Relaxed structures from a DFT study of Cl at the coincidence interface of Mo(110) with β-Si3N4(0001)

They can include metastable forms and reference structures, such as a clean host or a free molecule. Learned potentials proposed many of the starting structures, and made any amorphous part.

A periodic cell (ClMo89N64Si48), relaxed in r2SCAN with the first 43 atoms held:
202
Lattice="0 7.7175 0 -13.6428 0 0 -1.589 -1.1952 25.0863" pbc="T T T"
Mo -8.42 0.877 0.298
Mo -11.044 1.123 0.42
Mo -5.679 1.087 0.377
Mo -12.134 3.573 0.398
Mo -6.43 3.648 0.365
Mo -1.152 3.65 0.389
Mo -9.145 3.692 0.401
Mo -12.894 6.326 0.419
Mo -1.97 6.362 0.403
Mo -0.095 1.065 0.539
Mo -3.803 3.901 0.468
Mo -4.747 6.328 0.488
Mo -2.956 1.171 0.599
Mo -10.226 6.048 0.669
Mo -7.429 6.262 0.733
N -11.529 1.501 22.033
N -2.222 1.028 22.066
N -6.637 1.457 22.091
Si -14.833 2.458 22.116
N -9.056 4.964 22.099
N -4.761 5.199 22.065
N -13.46 5.405 22.12
Si -10.848 -0.092 22.189
Si -8.401 1.648 22.213
Si -4.013 3.615 22.18
N -2.261 3.849 22.215
Si -1.586 5.47 22.223
Si -7.99 6.339 22.232
N -9.079 0.025 22.329
N -4.514 -0.034 23.431
Si -12.052 2.371 23.426
N -13.751 2.521 23.428
Si -2.784 0.249 23.51
Si -5.623 1.343 23.496
Si -12.49 5.491 23.542
Si -5.175 6.053 23.508
N -11.491 -0.788 23.635
N -8.998 2.539 23.582
N -4.45 2.666 23.573
N -11.335 4.028 23.596
Si -9.538 4.213 23.588
N -6.906 6.341 23.62
N -2.11 6.243 23.74
Mo -10.157 2.367 2.58
Mo -7.412 2.413 2.603
Mo -0.174 4.985 2.603
Mo -11.987 7.525 2.642
Mo -6.505 -0.093 2.716
Mo -12.906 2.402 2.701
Mo -4.705 2.45 2.678
Mo -1.978 2.455 2.659
Mo -11.084 4.921 2.688
Mo -8.312 4.936 2.747
Mo -5.597 4.978 2.726
Mo -2.883 5.021 2.676
Mo -1.075 7.549 2.674
Mo -9.251 7.558 2.682
Mo -3.814 7.566 2.683
Mo -13.811 1.136 4.895
Mo -11.074 1.12 4.902
Mo -8.356 1.137 4.888
Mo -5.609 1.147 4.891
Mo -2.884 1.144 4.917
Mo -11.998 3.685 4.894
Mo -9.257 3.685 4.888
Mo -6.516 3.7 4.917
Mo -3.784 3.722 4.918
Mo -1.07 3.722 4.909
Mo -12.896 6.273 4.89
Mo -10.178 6.272 4.893
Mo -7.436 6.283 4.923
Mo -4.707 6.283 4.915
Mo -1.975 6.286 4.91
Mo -11.993 -0.143 7.122
Mo -9.25 -0.123 7.124
Mo -6.518 -0.123 7.136
Mo -3.79 -0.132 7.139
Mo -1.074 -0.137 7.14
Mo -12.905 2.433 7.13
Mo -10.17 2.43 7.104
Mo -7.431 2.445 7.123
Mo -4.692 2.448 7.13
Mo -1.985 2.444 7.149
Mo -13.812 5.001 7.149
Mo -11.079 4.997 7.118
Mo -8.356 5.017 7.106
Mo -5.607 5.008 7.154
Mo -2.882 5.017 7.16
Mo -11.082 1.166 9.329
Mo -8.342 1.17 9.336
Mo -5.657 1.151 9.326
Mo -9.237 3.699 9.33
Mo -6.522 3.79 9.303
Mo -12.887 6.28 9.339
Mo -10.175 6.265 9.334
Mo -7.437 6.318 9.327
Mo -13.833 1.19 9.372
Mo -2.907 1.153 9.374
Mo -11.962 3.699 9.366
Mo -1.083 3.734 9.408
Mo -3.8 3.765 9.425
Mo -4.71 6.344 9.389
Mo -1.998 6.309 9.429
Mo -9.228 -0.132 11.414
Mo -4.841 2.472 11.384
Mo -8.374 4.916 11.442
Mo -12.025 -0.158 11.47
Mo -13.596 4.977 11.479
Mo -1.066 -0.153 11.558
Mo -6.498 0.008 11.649
Mo -10.228 2.347 11.579
Mo -12.882 2.35 11.596
Mo -10.926 5 11.632
Mo -5.607 5.341 11.615
Mo -3.82 0.033 11.746
Mo -2.079 2.324 11.707
Mo -2.9 5.033 11.711
Cl -6.765 3.472 12.583
N -2.379 0.688 13.129
N -11.56 1.382 13.352
N -2.312 3.645 13.372
N -6.799 1.011 13.547
Si -8.487 1.518 13.48
Si -4.039 3.468 13.531
N -9.203 4.953 13.482
N -4.558 5.152 13.505
Si -1.297 6.098 13.476
Si -10.923 -0.334 13.581
N -9.195 -0.101 13.646
Si -14.265 3.33 13.593
Si -8.047 6.293 13.571
N -13.629 4.98 13.783
N -4.564 -0.056 14.753
Si -2.825 0.228 14.811
N -11.351 3.805 14.848
Si -5.218 6.029 14.85
Si -5.694 1.286 14.857
Si -12.033 2.185 14.86
N -8.86 2.426 14.946
Si -9.596 4.012 14.871
N -13.771 2.437 14.983
N -4.599 2.695 14.976
Si -12.42 5.174 15.024
N -7.001 6.137 14.96
N -1.987 6.429 15.001
N -11.457 6.625 15.036
N -2.316 1.062 16.288
N -11.572 1.366 16.342
Si -1.218 2.432 16.333
N -2.27 3.852 16.282
N -4.762 5.227 16.346
Si -10.839 -0.234 16.426
N -9.079 -0.059 16.38
N -6.612 1.375 16.363
Si -8.366 1.563 16.379
Si -4.039 3.619 16.36
N -9.111 4.847 16.353
Si -1.539 5.461 16.38
Si -8.024 6.23 16.387
N -13.423 5.256 16.452
N -4.556 -0.018 17.745
Si -2.801 0.189 17.747
Si -5.606 1.399 17.784
Si -12.103 2.241 17.762
N -13.875 2.385 17.781
N -8.857 2.434 17.82
N -4.54 2.807 17.816
N -11.383 3.85 17.799
Si -9.615 4.028 17.802
Si -5.272 6.084 17.778
N -7.039 6.241 17.83
N -2.039 6.313 17.818
Si -12.425 5.271 17.866
N -11.358 6.678 17.876
N -2.282 1.016 19.202
N -11.598 1.421 19.215
N -6.595 1.443 19.233
Si -1.222 2.429 19.218
N -2.266 3.851 19.241
N -9.094 4.884 19.24
N -4.789 5.243 19.228
Si -10.835 -0.17 19.293
N -9.076 0.003 19.314
Si -8.359 1.613 19.279
Si -4.026 3.652 19.255
N -13.428 5.329 19.29
Si -1.558 5.466 19.279
Si -8.031 6.294 19.282
Si -2.798 0.183 20.648
Si -12.099 2.314 20.621
N -13.864 2.441 20.643
N -4.559 -0.006 20.679
Si -5.605 1.419 20.667
N -8.86 2.472 20.719
N -4.518 2.803 20.697
N -11.378 3.924 20.715
Si -9.599 4.079 20.699
Si -12.424 5.344 20.711
Si -5.279 6.096 20.665
N -7.037 6.299 20.726
N -2.072 6.298 20.73
N -11.355 -0.972 20.752

A periodic cell (ClMo89N64Si48), relaxed in r2SCAN with the first 43 atoms held:
202
Lattice="0 7.7175 0 -13.6428 0 0 -1.589 -1.1952 25.0863" pbc="T T T"
Mo -8.42 0.877 0.298
Mo -11.044 1.123 0.42
Mo -5.679 1.087 0.377
Mo -12.134 3.573 0.398
Mo -6.43 3.648 0.365
Mo -1.152 3.65 0.389
Mo -9.145 3.692 0.401
Mo -12.894 6.326 0.419
Mo -1.97 6.362 0.403
Mo -0.095 1.065 0.539
Mo -3.803 3.901 0.468
Mo -4.747 6.328 0.488
Mo -2.956 1.171 0.599
Mo -10.226 6.048 0.669
Mo -7.429 6.262 0.733
N -11.529 1.501 22.033
N -2.222 1.028 22.066
N -6.637 1.457 22.091
Si -14.833 2.458 22.116
N -9.056 4.964 22.099
N -4.761 5.199 22.065
N -13.46 5.405 22.12
Si -10.848 -0.092 22.189
Si -8.401 1.648 22.213
Si -4.013 3.615 22.18
N -2.261 3.849 22.215
Si -1.586 5.47 22.223
Si -7.99 6.339 22.232
N -9.079 0.025 22.329
N -4.514 -0.034 23.431
Si -12.052 2.371 23.426
N -13.751 2.521 23.428
Si -2.784 0.249 23.51
Si -5.623 1.343 23.496
Si -12.49 5.491 23.542
Si -5.175 6.053 23.508
N -11.491 -0.788 23.635
N -8.998 2.539 23.582
N -4.45 2.666 23.573
N -11.335 4.028 23.596
Si -9.538 4.213 23.588
N -6.906 6.341 23.62
N -2.11 6.243 23.74
Mo -10.147 2.357 2.577
Mo -7.404 2.403 2.6
Mo -13.803 4.975 2.6
Mo -11.974 7.517 2.641
Mo -6.493 -0.106 2.72
Mo -12.896 2.394 2.698
Mo -4.697 2.44 2.674
Mo -1.966 2.447 2.656
Mo -11.072 4.908 2.684
Mo -8.304 4.926 2.745
Mo -5.587 4.968 2.722
Mo -2.877 5.013 2.676
Mo -9.243 7.549 2.681
Mo -1.064 7.537 2.672
Mo -3.805 7.558 2.676
Mo -13.786 1.119 4.887
Mo -11.055 1.102 4.895
Mo -8.337 1.114 4.885
Mo -5.592 1.129 4.889
Mo -2.868 1.125 4.902
Mo -11.974 3.668 4.891
Mo -9.238 3.666 4.892
Mo -6.499 3.679 4.909
Mo -3.767 3.697 4.912
Mo -1.058 3.706 4.906
Mo -12.875 6.252 4.885
Mo -10.154 6.254 4.897
Mo -7.422 6.26 4.917
Mo -4.691 6.259 4.919
Mo -1.954 6.27 4.895
Mo -11.957 -0.172 7.113
Mo -9.228 -0.164 7.116
Mo -6.498 -0.15 7.136
Mo -3.763 -0.162 7.124
Mo -1.053 -0.161 7.124
Mo -12.871 2.409 7.119
Mo -10.14 2.399 7.11
Mo -7.402 2.413 7.112
Mo -4.67 2.415 7.13
Mo -1.951 2.416 7.124
Mo -13.78 4.978 7.143
Mo -11.057 4.968 7.119
Mo -8.322 4.976 7.124
Mo -5.581 4.993 7.136
Mo -2.869 4.975 7.164
Mo -11.049 1.138 9.328
Mo -8.299 1.135 9.334
Mo -5.586 1.081 9.338
Mo -2.872 1.131 9.349
Mo -13.783 1.167 9.329
Mo -9.219 3.681 9.333
Mo -6.478 3.693 9.311
Mo -7.408 6.249 9.331
Mo -12.852 6.269 9.328
Mo -11.928 3.665 9.384
Mo -3.753 3.725 9.397
Mo -1.051 3.725 9.376
Mo -10.141 6.229 9.356
Mo -4.691 6.259 9.365
Mo -1.952 6.298 9.388
Mo -9.172 -0.159 11.405
Mo -12.006 -0.11 11.468
Mo -1.034 -0.134 11.535
Mo -7.327 2.388 11.501
Mo -8.263 4.8 11.539
Mo -13.564 4.992 11.484
Mo -6.482 -0.195 11.565
Mo -3.743 -0.068 11.595
Mo -10.109 2.333 11.599
Mo -1.964 2.292 11.626
Mo -12.91 2.376 11.587
Mo -10.922 5.026 11.604
Mo -2.822 5.125 11.616
Mo -5.593 5.16 11.578
Cl -4.714 2.42 12.091
N -2.43 0.708 13.081
N -11.573 1.39 13.331
N -2.362 3.641 13.256
N -6.836 1.308 13.468
N -9.177 4.944 13.5
N -4.698 5.116 13.529
Si -1.264 6.184 13.472
Si -10.918 -0.334 13.571
Si -8.568 1.572 13.582
Si -14.291 3.365 13.553
Si -8.057 6.296 13.567
N -9.194 -0.071 13.664
Si -3.994 3.593 13.717
N -13.66 5.01 13.791
N -4.634 -0.018 14.74
Si -2.878 0.255 14.769
Si -12.067 2.205 14.836
N -11.382 3.828 14.849
Si -5.744 1.355 14.852
Si -9.634 4.049 14.9
Si -5.285 6.066 14.866
N -13.811 2.465 14.953
N -8.936 2.457 15.023
N -4.6 2.719 15.028
Si -12.445 5.195 15.021
N -7.04 6.237 14.979
N -2.036 6.451 14.978
N -11.467 6.638 15.029
N -2.35 1.08 16.265
N -11.618 1.385 16.327
Si -1.246 2.447 16.312
N -2.302 3.881 16.259
Si -10.877 -0.208 16.423
N -9.118 -0.022 16.405
N -6.649 1.417 16.362
Si -8.408 1.595 16.425
Si -4.064 3.654 16.413
N -9.135 4.884 16.372
N -13.45 5.287 16.447
N -4.802 5.254 16.354
Si -1.564 5.494 16.365
Si -8.062 6.278 16.407
N -4.581 0.005 17.742
Si -2.822 0.209 17.735
Si -5.632 1.416 17.787
Si -12.131 2.26 17.753
N -13.904 2.405 17.764
N -4.566 2.825 17.838
N -11.407 3.87 17.795
Si -9.641 4.057 17.819
Si -5.3 6.111 17.791
N -7.064 6.274 17.84
N -2.063 6.331 17.81
N -8.882 2.464 17.855
Si -12.45 5.291 17.862
N -11.384 6.697 17.872
N -2.297 1.027 19.195
N -11.618 1.435 19.205
N -6.612 1.454 19.238
Si -1.239 2.441 19.213
N -2.283 3.865 19.232
N -4.805 5.259 19.23
Si -10.854 -0.155 19.291
N -9.094 0.019 19.321
Si -8.376 1.628 19.297
Si -4.041 3.669 19.271
N -9.113 4.905 19.252
N -13.445 5.342 19.288
Si -1.573 5.48 19.274
Si -8.049 6.313 19.296
Si -2.803 0.19 20.648
Si -12.108 2.318 20.622
N -13.874 2.447 20.635
N -11.365 -0.965 20.747
N -4.565 0.002 20.677
Si -5.612 1.423 20.669
N -8.869 2.482 20.731
N -4.526 2.809 20.7
N -11.388 3.93 20.712
Si -9.611 4.087 20.707
Si -12.433 5.35 20.709
Si -5.285 6.105 20.674
N -7.043 6.309 20.728
N -2.079 6.304 20.729

A periodic cell (ClMo89N64Si48), relaxed in r2SCAN with the first 43 atoms held:
202
Lattice="0 7.7175 0 -13.6428 0 0 -1.589 -1.1952 25.0863" pbc="T T T"
Mo -8.42 0.877 0.298
Mo -11.044 1.123 0.42
Mo -5.679 1.087 0.377
Mo -12.134 3.573 0.398
Mo -6.43 3.648 0.365
Mo -1.152 3.65 0.389
Mo -9.145 3.692 0.401
Mo -12.894 6.326 0.419
Mo -1.97 6.362 0.403
Mo -0.095 1.065 0.539
Mo -3.803 3.901 0.468
Mo -4.747 6.328 0.488
Mo -2.956 1.171 0.599
Mo -10.226 6.048 0.669
Mo -7.429 6.262 0.733
N -11.529 1.501 22.033
N -2.222 1.028 22.066
N -6.637 1.457 22.091
Si -14.833 2.458 22.116
N -9.056 4.964 22.099
N -4.761 5.199 22.065
N -13.46 5.405 22.12
Si -10.848 -0.092 22.189
Si -8.401 1.648 22.213
Si -4.013 3.615 22.18
N -2.261 3.849 22.215
Si -1.586 5.47 22.223
Si -7.99 6.339 22.232
N -9.079 0.025 22.329
N -4.514 -0.034 23.431
Si -12.052 2.371 23.426
N -13.751 2.521 23.428
Si -2.784 0.249 23.51
Si -5.623 1.343 23.496
Si -12.49 5.491 23.542
Si -5.175 6.053 23.508
N -11.491 -0.788 23.635
N -8.998 2.539 23.582
N -4.45 2.666 23.573
N -11.335 4.028 23.596
Si -9.538 4.213 23.588
N -6.906 6.341 23.62
N -2.11 6.243 23.74
Mo -10.143 2.364 2.568
Mo -7.4 2.412 2.592
Mo -1.96 2.455 2.644
Mo -13.798 4.983 2.591
Mo -11.97 7.523 2.635
Mo -6.49 -0.091 2.705
Mo -12.887 2.401 2.684
Mo -4.693 2.451 2.662
Mo -11.065 4.915 2.677
Mo -8.302 4.932 2.738
Mo -5.585 4.981 2.714
Mo -2.87 5.024 2.663
Mo -1.058 7.547 2.658
Mo -9.236 7.559 2.669
Mo -3.8 7.567 2.673
Mo -13.774 1.134 4.865
Mo -11.038 1.12 4.88
Mo -8.332 1.132 4.869
Mo -5.589 1.145 4.876
Mo -2.852 1.142 4.879
Mo -11.96 3.685 4.873
Mo -9.225 3.685 4.877
Mo -6.493 3.7 4.898
Mo -3.757 3.716 4.878
Mo -1.037 3.717 4.874
Mo -12.86 6.271 4.866
Mo -10.144 6.269 4.885
Mo -7.415 6.283 4.9
Mo -4.691 6.283 4.888
Mo -1.941 6.284 4.881
Mo -11.944 -0.152 7.093
Mo -9.204 -0.141 7.106
Mo -6.495 -0.132 7.119
Mo -3.744 -0.133 7.096
Mo -1.021 -0.131 7.09
Mo -12.836 2.437 7.078
Mo -10.118 2.426 7.092
Mo -7.395 2.442 7.104
Mo -4.66 2.429 7.083
Mo -1.938 2.447 7.1
Mo -13.753 4.988 7.112
Mo -11.027 4.993 7.101
Mo -8.319 5.008 7.104
Mo -5.576 5.013 7.099
Mo -2.844 5.029 7.08
Mo -5.584 1.11 9.288
Mo -13.726 1.206 9.29
Mo -11.012 1.165 9.3
Mo -8.285 1.165 9.32
Mo -2.825 1.16 9.337
Mo -9.204 3.714 9.34
Mo -6.498 3.733 9.266
Mo -0.985 3.744 9.296
Mo -3.762 3.789 9.266
Mo -12.812 6.288 9.296
Mo -10.111 6.272 9.348
Mo -4.684 6.325 9.336
Mo -1.891 6.318 9.306
Mo -11.908 3.714 9.362
Mo -7.37 6.274 9.363
Mo -4.673 2.53 11.33
Mo -2.807 4.975 11.338
Mo -0.998 -0.198 11.45
Mo -12.031 -0.059 11.435
Mo -9.149 -0.098 11.397
Mo -3.746 -0.244 11.512
Mo -7.329 2.436 11.499
Mo -12.803 2.473 11.514
Mo -8.262 4.868 11.546
Mo -13.556 5.049 11.525
Mo -6.42 -0.059 11.626
Mo -10.161 2.394 11.572
Mo -10.907 5.114 11.627
Cl -2.392 1.865 11.686
Mo -5.579 5.027 11.676
N -2.3 -0.351 13.227
N -11.597 1.435 13.325
N -2.404 4.129 13.407
N -6.8 1.336 13.459
Si -14.356 3.437 13.461
Si -4.143 3.629 13.512
N -9.256 5.01 13.496
Si -10.942 -0.271 13.566
Si -8.537 1.63 13.578
N -4.987 5.134 13.597
Si -8.111 6.345 13.585
N -9.213 0.001 13.654
Si -1.768 5.779 13.743
N -13.769 5.158 13.776
N -4.679 -0.04 14.803
Si -5.708 1.387 14.842
Si -12.139 2.252 14.809
N -11.467 3.885 14.828
Si -2.922 -0.011 14.905
N -13.906 2.494 14.879
Si -9.704 4.096 14.898
Si -5.405 6.07 14.941
N -8.955 2.513 15.009
N -4.575 2.735 14.952
Si -12.54 5.268 15.012
N -7.137 6.291 15.015
N -11.52 6.689 15.017
N -2.29 6.178 15.301
N -2.327 0.96 16.27
N -11.672 1.427 16.301
N -6.659 1.44 16.346
Si -1.285 2.372 16.303
Si -10.928 -0.166 16.415
N -9.171 0.026 16.411
Si -8.421 1.632 16.413
Si -4.1 3.621 16.378
N -2.333 3.763 16.392
N -9.202 4.917 16.38
N -4.896 5.204 16.381
Si -8.135 6.316 16.433
N -13.488 5.278 16.485
Si -1.613 5.346 16.573
N -4.603 -0.03 17.758
Si -2.837 0.151 17.774
Si -5.649 1.397 17.781
Si -12.156 2.271 17.752
N -13.922 2.372 17.755
N -4.582 2.794 17.828
N -11.427 3.876 17.812
Si -9.667 4.068 17.827
Si -5.343 6.081 17.808
N -7.107 6.288 17.849
N -8.889 2.485 17.854
Si -12.463 5.297 17.876
N -2.094 6.278 17.944
N -11.419 6.719 17.866
N -2.309 1.011 19.205
N -11.623 1.444 19.199
N -6.626 1.442 19.237
Si -1.249 2.421 19.213
N -4.838 5.229 19.239
Si -10.869 -0.147 19.288
N -9.113 0.028 19.325
Si -8.386 1.633 19.293
Si -4.055 3.644 19.262
N -2.29 3.841 19.283
N -9.134 4.914 19.261
N -13.448 5.328 19.315
Si -8.071 6.322 19.307
Si -1.578 5.449 19.36
Si -12.11 2.318 20.622
N -13.875 2.436 20.634
N -11.369 -0.962 20.747
N -4.575 -0.008 20.68
Si -2.816 0.188 20.66
Si -5.62 1.416 20.664
N -8.869 2.484 20.732
N -4.534 2.797 20.704
N -11.388 3.926 20.726
Si -9.615 4.085 20.711
Si -12.426 5.347 20.718
Si -5.295 6.094 20.674
N -7.052 6.311 20.731
N -2.093 6.304 20.773

A slab (ClMo90N64Si48), relaxed in r2SCAN with the first 43 atoms held:
203
Lattice="0 7.7175 0 -13.6428 0 0 0 0 36.51" pbc="T T F"
N -2.222 1.028 15.489
N -11.529 1.501 15.456
N -6.637 1.457 15.515
Si -1.19 2.458 15.539
N -9.056 4.964 15.523
N -4.761 5.199 15.489
N -13.46 5.405 15.544
Si -8.401 1.648 15.637
Si -4.013 3.615 15.604
N -2.261 3.849 15.639
Si -1.586 5.47 15.646
Si -10.848 7.625 15.613
Si -7.99 6.339 15.655
N -9.079 0.025 15.752
Si -12.052 2.371 16.849
Si -2.784 0.249 16.934
Si -5.623 1.343 16.92
N -0.108 2.521 16.851
Si -5.175 6.053 16.932
N -4.514 7.683 16.855
N -8.998 2.539 17.006
N -4.45 2.666 16.996
N -11.335 4.028 17.02
Si -9.538 4.213 17.011
Si -12.49 5.491 16.966
N -6.906 6.341 17.044
N -11.491 6.929 17.059
N -2.11 6.243 17.164
Mo -10.009 7.399 18.808
Mo -0.08 2.378 18.908
Mo -10.734 2.497 18.911
Mo -8.019 2.453 18.875
Mo -2.741 2.455 18.899
Mo -0.84 5.131 18.929
Mo -3.559 5.167 18.913
Mo -12.633 7.645 18.93
Mo -7.268 7.608 18.887
Mo -5.392 2.706 18.978
Mo -6.336 5.132 18.998
Mo -1.684 7.586 19.049
Mo -4.545 7.692 19.109
Mo -11.815 4.852 19.179
Mo -9.018 5.067 19.243
N -2.363 4.242 6.619
N -9.1 0.044 6.715
N -2.053 7.69 6.694
N -11.547 1.458 6.889
N -6.644 1.482 6.899
N -9.166 4.959 6.915
N -4.968 5.293 6.873
Si -10.791 0.071 7.144
Si -8.222 1.502 7.147
Si -3.992 4.043 7.107
N -0.079 5.205 7.15
Si -1.655 6.11 7.055
Si -8.286 6.277 7.158
Si -0.918 3.73 7.289
Si -2.848 0.057 8.229
Si -5.604 1.476 8.223
Si -12.09 2.286 8.241
N -4.615 0.045 8.262
N -0.239 2.56 8.294
N -4.426 2.84 8.276
N -11.42 3.913 8.267
Si -9.65 4.095 8.27
Si -5.343 6.152 8.251
N -8.94 2.462 8.367
Si -12.458 5.311 8.377
N -7.115 6.39 8.387
N -11.382 6.715 8.353
N -2.304 6.177 8.648
N -2.279 0.975 9.693
Si -1.26 2.367 9.749
N -9.128 0.043 9.771
N -11.674 1.441 9.754
N -6.591 1.529 9.76
Si -8.352 1.659 9.828
Si -4.051 3.687 9.781
N -2.257 3.806 9.758
N -9.135 4.896 9.793
N -4.886 5.247 9.762
Si -8.088 6.314 9.847
Si -10.896 7.585 9.836
N -13.421 5.363 9.856
Si -1.565 5.424 9.926
Si -2.81 0.172 11.172
Si -5.605 1.431 11.193
Si -12.133 2.29 11.194
N -0.253 2.404 11.187
N -4.527 2.828 11.218
N -11.401 3.893 11.236
Si -9.639 4.078 11.238
Si -5.307 6.111 11.201
N -4.573 7.717 11.194
N -8.873 2.487 11.26
Si -12.433 5.317 11.275
N -7.078 6.315 11.261
N -2.062 6.297 11.331
N -11.371 6.731 11.27
N -2.287 1.02 12.624
N -11.608 1.451 12.633
N -6.599 1.47 12.648
Si -1.238 2.435 12.639
N -4.822 5.248 12.647
N -9.09 0.037 12.729
Si -8.36 1.643 12.706
Si -4.035 3.667 12.674
N -2.272 3.858 12.689
N -9.111 4.918 12.678
N -13.426 5.346 12.714
Si -8.049 6.328 12.721
Si -10.847 7.582 12.709
Si -1.559 5.466 12.754
Si -2.805 0.191 14.073
Si -5.609 1.425 14.085
Si -12.104 2.325 14.05
N -0.225 2.447 14.06
N -8.861 2.486 14.148
N -4.523 2.809 14.115
N -11.38 3.932 14.148
Si -9.605 4.089 14.128
Si -12.422 5.352 14.134
Si -5.284 6.101 14.091
N -4.565 7.716 14.107
N -7.044 6.316 14.152
N -2.079 6.306 14.182
N -11.358 6.759 14.163
Mo -11.742 1.156 21.087
Mo -9.007 1.2 21.11
Mo -1.759 3.774 21.105
Mo -13.569 6.315 21.148
Mo -6.295 1.24 21.182
Mo -3.563 1.244 21.161
Mo -0.848 1.192 21.21
Mo -12.669 3.708 21.194
Mo -7.192 3.768 21.232
Mo -4.475 3.812 21.184
Mo -10.842 6.346 21.192
Mo -2.661 6.336 21.179
Mo -8.095 6.412 21.232
Mo -5.405 6.358 21.186
Mo -9.905 3.725 21.252
Mo -13.574 2.461 23.394
Mo -10.843 2.466 23.407
Mo -8.109 2.478 23.42
Mo -5.376 2.489 23.405
Mo -2.656 2.495 23.402
Mo -0.836 5.047 23.396
Mo -11.763 5.052 23.412
Mo -9.033 5.06 23.433
Mo -6.3 5.056 23.416
Mo -3.566 5.064 23.398
Mo -12.657 7.614 23.41
Mo -9.946 7.633 23.4
Mo -7.209 7.639 23.4
Mo -4.474 7.636 23.412
Mo -1.748 7.628 23.392
Mo -11.757 1.192 25.625
Mo -9.03 1.197 25.645
Mo -6.296 1.2 25.636
Mo -3.566 1.199 25.624
Mo -0.838 1.196 25.627
Mo -12.664 3.765 25.639
Mo -9.939 3.768 25.636
Mo -7.207 3.769 25.642
Mo -4.476 3.773 25.637
Mo -1.749 3.767 25.621
Mo -13.573 6.337 25.639
Mo -8.118 6.345 25.641
Mo -5.386 6.348 25.634
Mo -2.653 6.34 25.633
Mo -10.847 6.341 25.651
Mo -13.58 2.463 27.85
Mo -10.854 2.482 27.888
Mo -8.121 2.482 27.874
Mo -5.386 2.478 27.873
Mo -2.656 2.484 27.87
Mo -11.761 5.053 27.897
Mo -9.028 5.056 27.887
Mo -6.295 5.053 27.874
Mo -3.569 5.054 27.863
Mo -0.832 5.05 27.893
Mo -12.658 7.621 27.892
Mo -9.925 7.631 27.863
Mo -7.206 7.627 27.874
Mo -4.478 7.627 27.872
Mo -1.754 7.624 27.868
Mo -11.762 1.228 29.995
Mo -9.025 1.179 30.002
Mo -6.295 1.185 29.999
Mo -3.57 1.193 30
Mo -0.834 1.197 29.997
Mo -12.651 3.749 30.046
Mo -9.868 3.725 30.006
Mo -7.192 3.764 30.009
Mo -4.481 3.771 30
Mo -1.767 3.769 29.988
Mo -10.806 6.321 30.048
Mo -8.129 6.332 30.009
Mo -5.384 6.33 29.999
Mo -2.663 6.338 30.002
Mo -13.64 6.388 30.047
Cl -12.3 5.448 31.947
